Relaxed structures: amorphous C65B29N6 at 2.743 g/cm³

A learned potential made each cell by melting and quenching, and DFT then relaxed it at 0 K.

A cell of the glass, at a fixed density (B28C63N6), relaxed in r2SCAN+rVV10:
97
Lattice="8.8459 0 0 0 8.8459 0 0 0 8.8459" pbc="T T T"
C 7.116 1.126 0.095
N 4.706 7.303 0.14
C 3.548 4.079 0.162
N 2.314 7.763 0.168
C 6.858 2.436 0.337
C 3.912 2.725 0.31
B 3.637 8.47 0.323
B 0.695 2.197 0.453
B 0.291 4.66 0.62
C 5.618 4.861 0.741
B 4.559 5.971 0.838
C 7.1 7.557 1.021
C 3.111 5.214 1.066
C 7.351 0.214 1.2
B 5.514 7.335 1.473
C 4.058 2.083 1.556
C 3.762 0.619 1.713
B 6.621 2.81 1.778
B 8.717 0.493 1.908
C 0.46 1.919 1.978
C 5.653 3.994 1.965
C 8.716 4.523 2.235
B 7.43 6.931 2.394
C 4.741 2.858 2.462
B 5.178 8.666 2.466
C 2.617 0.464 2.559
C 6.684 0.483 2.594
C 2.725 5.132 2.588
B 1.784 1.773 2.744
B 5.053 6.052 2.765
B 8.604 2.963 2.889
C 7.547 5.447 2.861
C 8.836 8.199 2.908
B 1.19 5.18 2.96
C 6.723 1.942 3.133
C 6.126 4.891 3.125
C 2.328 8.124 3.277
C 1.068 7.51 3.432
C 7.443 8.2 3.443
C 3.684 6.071 3.501
C 5.343 2.361 3.759
C 2.685 4.032 3.757
C 2.121 2.766 3.885
C 4.639 8.548 3.878
C 3.474 7.578 4.03
C 0.832 6.231 4.127
C 7.818 2.384 4.234
B 8.264 5.633 4.187
C 4.645 1.124 4.455
B 5.801 3.863 4.475
B 3.446 5.055 4.744
C 7.196 8.463 4.935
B 5.591 8.461 5.074
C 8.021 1.054 5.193
B 1.549 2.121 5.194
C 7.229 3.505 5.255
C 0.661 0.755 5.351
B 1.455 5.629 5.418
C 4.85 4.668 5.488
C 7.905 4.918 5.506
C 3.362 7.347 5.614
B 4.134 1.423 5.78
B 5.492 6.049 5.927
C 2.786 6.039 5.99
C 1.079 8.459 6.014
N 4.828 7.426 6.087
C 7.582 7.527 6.159
C 2.533 8.365 6.176
C 0.4 4.816 6.282
C 7.031 6.039 6.256
C 7.505 1.529 6.525
N 1.563 2.617 6.563
C 7.15 2.859 6.568
C 4.373 3.921 6.624
C 0.212 7.481 6.638
C 3.1 0.615 6.794
C 4.444 2.552 6.763
B 0.819 3.627 7.184
B 0.569 6.018 7.175
B 1.901 1.445 7.333
C 2.969 5.711 7.422
C 6.87 8.149 7.4
C 7.268 0.67 7.599
B 5.199 8.066 7.585
C 3.659 4.577 7.67
C 6.93 5.917 7.792
C 4.174 0.486 7.903
C 4.292 1.978 8.026
B 6.788 3.378 7.992
B 0.093 7.357 8.409
C 1.141 0.986 8.539
C 6.488 4.812 8.476
C 7.346 7.184 8.465
N 0.606 3.512 8.659
N 0.72 5.955 8.695
B 2.276 6.224 8.841
C 1.167 8.428 8.842

A cell of the glass, at a fixed density (B30C67N6), relaxed in r2SCAN+rVV10:
103
Lattice="9.022 0 0 0 9.022 0 0 0 9.022" pbc="T T T"
C 6.524 3.459 0.024
C 7.507 7.975 0.026
C 8.855 4.44 0.362
B 6.655 6.634 0.375
C 4.406 7.909 0.475
C 5.663 1.039 0.769
B 4.373 1.903 0.814
C 3.83 4.348 0.817
B 3.317 0.002 0.895
C 0.014 0.627 0.951
C 1.863 5.872 1.2
B 7.973 5.462 1.285
C 7.846 8.82 1.279
B 5.227 6.985 1.358
B 0.187 3.401 1.532
B 6.575 3.793 1.595
C 3.124 5.401 1.557
B 6.121 5.562 1.623
B 1.275 1.174 1.705
C 4.068 3.131 1.715
C 6.691 0.755 1.827
N 1.402 2.588 1.753
N 2.33 0.146 1.89
C 8.737 6.605 2.027
C 1.093 6.815 1.977
B 2.618 3.044 2.45
C 7.92 3.253 2.365
C 7.91 7.742 2.383
C 5.349 3.389 2.48
B 7.543 1.79 2.707
C 5.164 6.2 2.738
B 1.555 8.181 2.66
C 3.778 5.902 2.783
C 6.079 0.022 2.94
C 6.765 7.776 3.113
C 7.953 3.894 3.683
C 5.555 3.36 3.804
C 2.334 3.605 3.803
C 5.213 0.299 3.944
C 3.082 6.441 3.92
C 5.89 6.836 3.921
N 8.119 1.382 3.954
C 1.355 4.596 4.01
C 8.988 4.688 4.109
C 1.171 8.774 4.107
C 3.506 7.762 4.363
B 0.414 1.123 4.5
C 6.735 3.902 4.485
C 1.958 5.792 4.638
C 4.976 7.959 4.581
C 2.613 8.785 4.577
C 4.503 1.361 4.828
C 4.612 2.952 4.83
C 3.323 3.731 4.848
B 6.32 5.542 5.002
C 3.128 0.993 5.085
B 3.451 5.305 5.108
B 0.247 7.942 5.067
B 7.543 0.824 5.203
B 8.719 5.684 5.201
N 0.932 6.521 5.447
C 7.976 8.455 5.627
C 0.958 1.995 5.659
C 2.347 1.879 5.82
C 5.058 5.131 5.869
C 6.68 3.209 5.99
N 7.561 5.776 5.973
C 5.318 8.141 6.036
B 5.218 0.8 6.226
C 6.665 1.663 6.206
C 5.184 3.651 6.159
C 2.844 3.191 6.343
C 0.495 3.183 6.396
C 4.081 5.944 6.499
B 6.769 8.196 6.564
B 8.015 3.525 6.843
C 1.644 3.851 6.844
C 4.267 7.369 6.761
B 1.214 6.382 6.904
C 4.116 3.306 7.219
B 3.241 8.418 7.218
B 7.542 6.244 7.33
C 1.837 5.128 7.597
C 4.275 0.506 7.751
B 6.975 1.275 7.803
C 3.337 5.571 7.777
C 0.797 7.56 7.752
C 1.851 8.524 7.808
B 4.512 2.058 7.96
C 8.526 7.308 8.14
C 6.646 8.713 8.067
N 6.446 5.879 8.192
B 3.83 7.027 8.291
B 1.852 0.946 8.354
C 8.267 1.966 8.37
C 4.095 4.427 8.364
C 7.965 3.471 8.483
B 5.7 4.688 8.564
C 5.311 8.928 8.741
C 3.319 1.238 8.784
C 0.392 1.271 8.762
C 5.861 2.151 8.771
B 1.129 5.161 9.006

A cell of the glass, at a fixed density (B28C63N6), relaxed in r2SCAN+rVV10:
97
Lattice="8.8459 0 0 0 8.8459 0 0 0 8.8459" pbc="T T T"
C 0.716 3.598 0.065
C 4.302 8.363 0.08
C 5.745 8.434 0.139
N 3.184 2.283 0.219
B 2.734 5.578 0.357
B 6.768 1.802 0.519
C 6.443 5.172 0.607
N 4.074 5.863 0.552
B 1.896 8.513 0.88
N 8.574 6.417 1.077
C 0.541 0.536 1.208
C 6.4 0.315 1.267
C 3.509 8.756 1.315
B 3.096 1.448 1.376
C 1.181 3.849 1.386
C 5.834 4.045 1.445
C 6.67 2.85 1.642
C 2.056 5.103 1.626
B 7.19 6.123 1.612
B 0.394 7.803 1.672
B 0.455 5.232 1.819
B 3.905 5.506 1.953
B 5.81 1.428 2.166
C 4.684 4.168 2.225
C 0.536 1.492 2.504
C 1.284 2.887 2.538
C 3.993 8.123 2.595
B 6.965 8.418 2.575
C 2.641 2.183 2.772
C 4.019 6.787 2.899
C 7.088 2.573 2.956
C 6.996 6.807 2.978
B 4.031 2.922 3.086
B 1.757 5.626 3.085
B 1.204 7.44 3.145
B 8.397 7.767 3.174
B 1.782 0.964 3.33
C 4.897 1.447 3.334
N 0.286 5.071 3.32
C 8.169 1.636 3.455
C 4.385 0.186 3.642
C 7.639 0.265 3.826
B 5.256 4.165 3.824
B 8.491 6.262 3.9
C 6.507 3.346 4.034
B 0.749 3.643 3.973
N 1.686 8.526 4.004
C 2.612 5.772 4.283
C 3.996 6.363 4.331
B 5.112 2.507 4.437
B 6.358 6.516 4.393
C 8.592 2.539 4.63
C 5.206 5.451 4.689
C 4.281 8.664 5.014
C 7.475 3.481 5.112
C 7.584 8.697 5.194
C 8.341 6.311 5.441
C 3.951 7.41 5.377
B 1.685 8.223 5.397
C 1.399 4.157 5.492
C 1.981 5.602 5.566
C 7.047 7.351 5.561
C 3.819 0.886 5.854
C 0.165 1.809 5.947
C 2.257 3.069 5.925
C 7.989 4.895 5.922
C 4.544 2.147 5.957
C 0.958 6.811 5.968
C 2.424 0.672 6.074
C 1.643 1.811 6.069
C 3.605 3.261 6.182
C 8.203 0.554 6.253
B 5.428 5.144 6.423
C 7.088 3.104 6.525
C 4.017 4.528 6.515
C 0.311 4.171 6.564
C 2.99 5.617 6.686
C 3.835 6.958 6.794
B 5.854 2.293 6.905
C 6.881 4.608 6.917
C 6.361 7.393 6.873
C 8.511 2.841 6.955
C 5.265 6.485 7.191
C 7.88 0.268 7.625
B 0.926 6.921 7.567
C 0.946 4.596 7.846
C 6.688 8.298 7.844
C 2.134 5.363 7.873
C 3.362 7.867 7.91
C 7.279 5.161 8.235
N 5.722 2.08 8.294
C 2.021 7.804 8.338
C 8.83 2.525 8.369
B 8.523 6.131 8.433
B 4.398 2.175 8.653
B 5.231 6.059 8.697
B 8.616 1.079 8.795

A cell of the glass, at a fixed density (B30C67N6), relaxed in r2SCAN+rVV10:
103
Lattice="9.022 0 0 0 9.022 0 0 0 9.022" pbc="T T T"
C 1.12 0.895 0.013
C 7.288 1.795 0.167
C 3.504 8.462 0.166
B 4.193 3.999 0.317
C 4.766 2.542 0.409
C 0.383 3.459 0.484
B 8.979 8.835 0.464
C 6.276 8.6 0.66
B 4.599 6.226 0.898
C 8.512 4.546 0.986
B 6.317 7.046 0.958
C 3.54 7.414 1.105
C 6.931 4.053 1.198
C 1.299 1.424 1.403
N 3.996 4.929 1.384
N 0.182 7.832 1.44
B 7.01 2.457 1.594
C 1.088 2.76 1.584
C 5.122 1.887 1.684
B 5.772 0.48 1.93
B 8.351 6.831 2.141
N 2.691 7.201 2.08
C 8.868 5.334 2.191
C 6.116 6.217 2.222
B 4.785 4.184 2.289
C 6.268 4.697 2.386
B 1.441 8.02 2.377
C 1.676 0.6 2.472
C 4.692 2.715 2.729
C 1.593 3.437 2.694
B 1.139 4.918 2.854
C 7.591 2.584 3.099
B 3.036 6.352 3.239
C 5.969 0.166 3.421
C 7.06 3.996 3.525
B 5.518 6.885 3.476
C 7.854 7.319 3.54
C 2.073 1.252 3.651
C 2.143 2.672 3.737
C 8.38 4.732 3.699
C 1.752 5.803 3.905
C 1.253 7.358 3.945
C 4.984 2.384 4.031
N 4.254 6.43 3.98
C 6.529 7.925 4.05
C 8.421 2.189 4.191
C 5.674 1.191 4.328
C 8.919 7.671 4.352
B 9.013 3.551 4.638
B 8.105 5.941 4.563
C 2.334 0.447 4.825
B 6.171 3.703 4.843
C 2.165 8.117 4.848
C 2.694 3.366 4.946
B 4.258 3.42 4.954
B 1.989 4.837 5.22
B 8.537 1.067 5.267
B 4.137 5.724 5.258
C 8.391 8.438 5.413
C 5.097 4.595 5.543
C 6.912 8.061 5.51
C 6.277 1.343 5.641
N 7.806 5.75 5.947
C 6.468 2.654 5.995
N 0.586 3.998 5.969
B 2.411 7.207 6.006
C 2.575 1.086 6.105
C 2.56 2.511 6.222
C 2.832 5.794 6.152
C 6.462 0.131 6.418
B 6.866 6.747 6.387
B 8.409 4.597 6.602
C 8.814 0.979 6.849
C 8.799 8.472 6.876
B 5.096 4.168 7.015
B 5.067 8.989 6.973
B 1.251 3.009 7.052
C 2.431 0.289 7.234
C 4.65 7.574 7.251
C 2.036 7.926 7.331
C 7.614 0.155 7.44
C 6.33 3.221 7.378
C 5.773 6.746 7.498
C 0.686 7.529 7.526
C 2.984 5.569 7.687
B 2.962 3.083 7.78
C 7.74 3.812 7.757
C 0.437 1.84 7.853
C 3.88 4.378 7.893
B 3.321 7.145 7.919
C 4.871 1.166 7.967
B 0.439 6.167 8.245
C 1.687 5.258 8.311
C 5.922 2.19 8.421
C 3.626 1.814 8.518
C 1.5 3.908 8.529
C 8.429 2.669 8.581
C 2.647 0.648 8.664
C 8.225 5.338 8.737
C 5.716 6.096 8.756
B 4.984 8.836 8.828
C 7.522 0.276 8.967
B 6.772 5.026 9.006

A cell of the glass, at a fixed density (B28C63N6), relaxed in r2SCAN+rVV10:
97
Lattice="8.8459 0 0 0 8.8459 0 0 0 8.8459" pbc="T T T"
C 0.867 0.138 0.172
C 0.69 4.139 0.19
N 6.014 6.929 0.197
C 5.443 3.496 0.265
C 4.266 4.392 0.268
B 4.46 6.967 0.354
B 0.314 7.105 0.75
C 4.959 1.183 0.917
C 1.382 2.832 0.878
C 6.754 3.928 0.942
C 1.751 6.525 0.854
B 0.877 5.233 1.228
C 4.094 5.404 1.163
C 0.126 0.72 1.311
C 5.072 2.464 1.325
C 3.848 7.864 1.449
B 6.721 6.903 1.597
C 4.098 0.351 1.707
C 0.319 2.074 1.652
B 2.681 5.649 1.835
C 8.266 7.241 1.926
C 2.656 7.261 1.968
C 8.092 8.7 2.088
B 2.197 3.215 2.279
B 5.069 5.414 2.314
B 6.789 4.238 2.412
C 3.3 0.977 2.685
B 8.176 2.676 2.718
C 0.348 5.088 2.678
C 4.805 2.796 2.789
C 5.812 6.646 2.759
C 1.886 4.618 2.904
C 2.036 7.904 3.048
C 3.312 2.383 3.094
C 5.324 4.167 3.148
C 0.039 6.506 3.146
C 8.156 4.184 3.207
B 7.396 0.211 3.388
C 2.473 0.238 3.487
C 7.281 1.718 3.6
B 5.745 1.898 3.765
C 1.249 7.002 3.776
C 6.033 6.85 4.118
C 2.137 4.831 4.399
C 5.095 4.626 4.502
B 8.125 6.73 4.525
C 7.023 7.926 4.506
C 2.833 2.297 4.654
B 7.941 4.448 4.748
C 2.139 6.223 4.651
B 2.241 0.849 4.845
N 5.116 1.461 4.987
B 7.754 2.141 5.014
C 5.47 5.887 5.025
B 2.1 3.53 5.255
C 4.419 3.881 5.44
N 8.359 5.661 5.435
B 0.813 0.228 5.508
C 4.127 2.427 5.479
N 7.365 3.426 5.541
B 2.938 7.118 5.585
C 6.568 8.402 5.887
B 5.289 0.429 5.957
C 8.581 1.207 5.991
C 2.468 8.645 6.09
C 1.191 7.81 6.18
C 5.132 5.945 6.527
C 7.387 0.65 6.691
C 1.531 3.203 6.738
C 3.983 6.774 6.662
B 0.23 2.289 6.947
B 4.601 4.439 6.862
B 8.801 5.541 6.896
C 6.951 7.458 6.94
C 4.152 2.197 7.027
B 7.054 3.624 6.954
C 4.452 0.755 7.307
C 0.846 6.988 7.308
C 1.112 4.46 7.436
C 3.121 8.829 7.537
C 5.466 3.102 7.554
N 7.463 4.991 7.633
B 6.434 6.13 7.579
B 6.672 1.74 7.687
C 2.891 2.814 7.654
C 7.677 8.388 7.729
C 2.298 5.096 7.85
N 7.943 2.627 7.88
C 3.558 7.366 7.917
C 3.374 4.208 7.991
B 2.17 6.557 8.152
C 0.12 7.893 8.295
C 2.1 0.689 8.52
C 5.549 0.762 8.483
B 6.365 8.306 8.601
C 2.209 2.057 8.739
B 7.951 3.913 8.766

A cell of the glass, at a fixed density (B30C67N6), relaxed in r2SCAN+rVV10:
103
Lattice="9.022 0 0 0 9.022 0 0 0 9.022" pbc="T T T"
B 0.088 5.696 0.128
C 5.92 6.315 0.083
C 1.489 6.39 0.144
C 8.651 8.236 0.079
C 7.124 2.064 0.438
C 8.268 3.116 0.353
C 6.828 3.584 0.51
C 3.996 4.464 0.546
C 3.499 8.152 0.942
C 2.015 8.543 0.873
N 1.728 3.407 1.003
B 2.558 4.54 1.048
C 3.97 1.5 1.144
C 8.178 5.831 1.339
C 6.646 5.791 1.375
C 2.28 6.054 1.421
B 0.363 3.085 1.474
B 8.006 8.429 1.472
C 7.067 1.251 1.619
C 3.553 6.845 1.606
C 4.312 0.164 1.708
C 6.28 4.299 1.712
B 5.924 0.157 1.784
C 4.708 4.068 1.84
C 1.43 0.024 2.015
B 4.397 2.562 2.181
N 6.729 8.102 2.345
C 0.075 8.833 2.384
C 8.915 5.947 2.532
B 1.336 6.466 2.58
B 6.123 6.719 2.628
B 8.214 1.4 2.691
N 0.253 2.413 2.733
C 4.48 6.566 2.689
C 2.237 0.695 2.939
B 4.207 5.07 3.048
C 3.58 0.14 3.142
C 6.6 3.862 3.132
B 1.546 1.997 3.429
C 4.898 2.022 3.515
C 8.535 0.093 3.683
B 3.537 7.587 3.689
B 7.12 8.534 3.732
B 6.282 2.494 3.786
C 8.362 5.989 3.824
C 1.94 7.232 3.776
C 6.874 6.19 3.967
C 6.514 4.79 4.12
N 3.229 4.933 4.12
C 4.29 0.871 4.215
N 2.273 2.709 4.387
B 2.178 4.099 4.616
B 2.337 5.971 4.562
B 3.675 2.231 4.739
C 1.517 8.276 4.745
C 0.424 0.183 4.808
C 8.983 5.825 5.046
C 6.375 8.324 5.07
C 6.807 1.991 5.166
C 3.837 7.759 5.338
C 4.878 8.947 5.292
C 6.715 6.826 5.39
B 5.945 4.553 5.479
C 1.264 5.238 5.457
C 2.542 8.416 5.719
B 6.483 0.604 5.818
C 0.278 1.225 5.785
C 8.174 2.153 5.808
C 5.865 3.044 5.949
C 4.38 2.84 5.98
C 8.141 6.521 6.067
C 5.723 5.941 6.227
B 4.344 6.634 6.395
B 4.736 0.549 6.846
C 1.23 1.378 6.805
B 8.913 7.666 6.849
B 2.321 0.279 6.932
C 7.979 2.896 6.934
C 3.728 3.508 6.997
C 1.452 5.106 7.024
B 2.225 3.726 7.135
C 6.57 3.05 7.236
N 6.186 0.609 7.328
C 7.947 5.611 7.257
C 1.378 7.701 7.42
C 1.209 2.564 7.703
C 0.079 4.877 7.725
B 6.441 5.498 7.698
C 2.108 6.35 7.742
C 3.578 0.506 7.834
C 3.623 6.524 7.753
C 8.012 8.278 7.918
B 6.626 1.762 8.046
C 8.901 3.307 7.971
C 6.601 8.446 8.005
C 6.114 3.987 8.24
B 4.549 3.86 8.268
B 4.13 8.015 8.451
C 5.697 7.735 8.683
C 3.41 1.561 8.912
B 2.173 2.505 8.924
B 4.452 5.783 8.877
C 1.112 7.957 8.943
